Relaxed structures: Fm-3m Pt(100) on P21/m ZrSe3(001)

8 cells of Pt(100) on 3 of ZrSe3(001), with [011] along [100]; the film is strained by +1.4% and −2.7% in the plane and +1.0% along its normal. The learned potential PET-MAD placed the film on the substrate, for up to three pairs of terminations. DFT then relaxed up to 6 Å on each side of the interface, with the rest of the substrate held and the rest of the film rigid, and the same atoms of each slab alone.

The interface (Pt48Se54Zr18), relaxed in r2SCAN+rVV10:
120
Lattice="0 5.4177 0 -11.283 0 0 0 0 50.4" pbc="T T F"
Se -10.35 2.155 6.617
Se -6.589 2.155 6.617
Se -2.828 2.155 6.617
Se -10.341 5.232 6.592
Se -6.58 5.232 6.592
Se -2.819 5.232 6.592
Zr -8.465 0.978 8.237
Zr -4.704 0.978 8.237
Zr -0.943 0.978 8.237
Se -8.462 3.69 9.224
Se -4.701 3.69 9.224
Se -0.94 3.69 9.224
Se -10.344 0.977 10.219
Se -6.583 0.977 10.219
Se -2.822 0.977 10.219
Zr -10.343 3.688 11.206
Zr -6.582 3.688 11.206
Zr -2.821 3.688 11.206
Se -8.462 2.49 12.81
Se -4.701 2.49 12.81
Se -0.94 2.49 12.81
Se -8.462 4.844 12.867
Se -4.701 4.844 12.867
Se -0.94 4.844 12.867
Se -10.343 1.056 16.047
Se -6.582 1.056 16.047
Se -2.821 1.056 16.047
Se -10.343 3.41 16.104
Se -6.582 3.41 16.104
Se -2.821 3.41 16.104
Zr -8.462 2.211 17.708
Zr -4.701 2.211 17.708
Zr -0.94 2.211 17.708
Se -8.462 4.924 18.681
Se -4.701 4.924 18.681
Se -0.94 4.924 18.681
Se -10.343 2.209 19.697
Se -6.582 2.209 19.697
Se -2.821 2.209 19.697
Zr -10.343 4.922 20.67
Zr -6.582 4.922 20.67
Zr -2.821 4.922 20.67
Se -8.462 0.66 22.331
Se -4.701 0.66 22.331
Se -0.94 0.66 22.331
Se -8.462 3.724 22.274
Se -4.701 3.724 22.274
Se -0.94 3.724 22.274
Se -10.343 2.29 25.511
Se -6.582 2.29 25.511
Se -2.821 2.29 25.511
Se -10.343 4.644 25.568
Se -6.582 4.644 25.568
Se -2.821 4.644 25.568
Zr -8.462 3.445 27.172
Zr -4.701 3.445 27.172
Zr -0.94 3.445 27.172
Se -8.379 0.738 28.172
Se -4.699 0.738 28.237
Se -1.022 0.738 28.172
Se -10.342 3.444 29.075
Se -6.552 3.445 29.178
Se -2.849 3.445 29.179
Zr -10.342 0.738 30.043
Zr -6.543 0.739 30.286
Zr -2.856 0.739 30.289
Se -8.527 2.119 31.552
Se -0.87 2.119 31.554
Se -8.527 4.775 31.551
Se -0.87 4.775 31.553
Se -4.699 2.141 31.851
Se -4.699 4.753 31.851
Pt -8.959 2.088 33.901
Pt -6.171 2.085 33.903
Pt -3.217 2.085 33.9
Pt -0.427 2.088 33.902
Pt -8.959 4.807 33.901
Pt -6.171 4.811 33.903
Pt -3.217 4.81 33.899
Pt -0.427 4.807 33.902
Pt -10.335 0.739 35.913
Pt -7.495 0.739 35.924
Pt -4.692 0.739 35.916
Pt -1.893 0.739 35.922
Pt -10.335 3.448 35.905
Pt -7.486 3.448 35.912
Pt -4.692 3.448 35.899
Pt -1.902 3.448 35.91
Pt -8.923 2.095 37.881
Pt -6.098 2.094 37.903
Pt -3.287 2.094 37.903
Pt -0.464 2.095 37.881
Pt -8.923 4.801 37.881
Pt -6.098 4.801 37.903
Pt -3.287 4.801 37.903
Pt -0.464 4.801 37.881
Pt -10.334 0.739 39.862
Pt -7.514 0.739 39.862
Pt -4.693 0.739 39.862
Pt -1.872 0.739 39.862
Pt -10.334 3.448 39.862
Pt -7.514 3.448 39.862
Pt -4.693 3.448 39.862
Pt -1.872 3.448 39.862
Pt -8.923 2.093 41.84
Pt -6.103 2.093 41.84
Pt -3.282 2.093 41.84
Pt -0.461 2.093 41.84
Pt -8.923 4.801 41.84
Pt -6.103 4.801 41.84
Pt -3.282 4.801 41.84
Pt -0.461 4.801 41.84
Pt -10.333 0.741 43.771
Pt -7.513 0.741 43.771
Pt -4.692 0.741 43.771
Pt -1.871 0.741 43.771
Pt -10.333 3.449 43.771
Pt -7.513 3.449 43.771
Pt -4.692 3.449 43.771
Pt -1.871 3.449 43.771

The strained slab of Fm-3m Pt(100) alone (Pt48), relaxed in r2SCAN+rVV10:
48
Lattice="0 5.4177 0 -11.283 0 0 0 0 23.04" pbc="T T F"
Pt -8.916 2.095 6.627
Pt -6.095 2.095 6.627
Pt -3.275 2.095 6.628
Pt -0.455 2.095 6.628
Pt -8.917 4.804 6.627
Pt -6.096 4.804 6.627
Pt -3.275 4.803 6.628
Pt -0.456 4.803 6.628
Pt -10.327 0.74 8.56
Pt -7.506 0.74 8.56
Pt -4.686 0.74 8.561
Pt -1.865 0.74 8.562
Pt -10.327 3.449 8.56
Pt -7.506 3.449 8.56
Pt -4.686 3.449 8.561
Pt -1.865 3.449 8.562
Pt -8.917 2.094 10.526
Pt -6.097 2.094 10.526
Pt -3.276 2.093 10.527
Pt -0.455 2.093 10.526
Pt -8.918 4.802 10.526
Pt -6.097 4.802 10.526
Pt -3.276 4.802 10.527
Pt -0.455 4.802 10.526
Pt -10.328 0.738 12.506
Pt -7.507 0.738 12.506
Pt -4.686 0.738 12.506
Pt -1.865 0.738 12.506
Pt -10.328 3.447 12.506
Pt -7.507 3.447 12.506
Pt -4.686 3.447 12.506
Pt -1.865 3.447 12.506
Pt -8.917 2.092 14.484
Pt -6.096 2.092 14.484
Pt -3.275 2.092 14.484
Pt -0.455 2.092 14.484
Pt -8.917 4.801 14.484
Pt -6.096 4.801 14.484
Pt -3.275 4.801 14.484
Pt -0.455 4.801 14.484
Pt -10.327 0.74 16.415
Pt -7.506 0.74 16.415
Pt -4.685 0.74 16.415
Pt -1.865 0.74 16.415
Pt -10.327 3.449 16.415
Pt -7.506 3.449 16.415
Pt -4.685 3.449 16.415
Pt -1.865 3.449 16.415
